Relaxed surfaces of CuTeBiO2Pb (P4/nmm)

Miller indices refer to the conventional cell with roughly a = 4.0 Å, c = 14.5 Å. A slab's termination, or an adsorbate's site, needn't be the most stable one. Unless it was free, the lattice is the bulk crystal's, which may come from another functional.

A (001) slab (2 Bi, 2 Cu, 4 O, 2 Pb and 2 Te atoms), relaxed in r2SCAN+rVV10:
12
Lattice="4.0022 0 0 0 4.0022 0 0 0 26.3901" pbc="T T F"
Pb 1.001 1.001 7.224
O 3.002 1.001 8.398
O 1.001 3.002 8.398
Bi 3.002 3.002 9.624
Te 1.001 1.001 11.478
Cu 3.002 1.001 13.195
Cu 1.001 3.002 13.195
Te 3.002 3.002 14.912
Bi 1.001 1.001 16.766
O 3.002 1.001 17.992
O 1.001 3.002 17.992
Pb 3.002 3.002 19.166
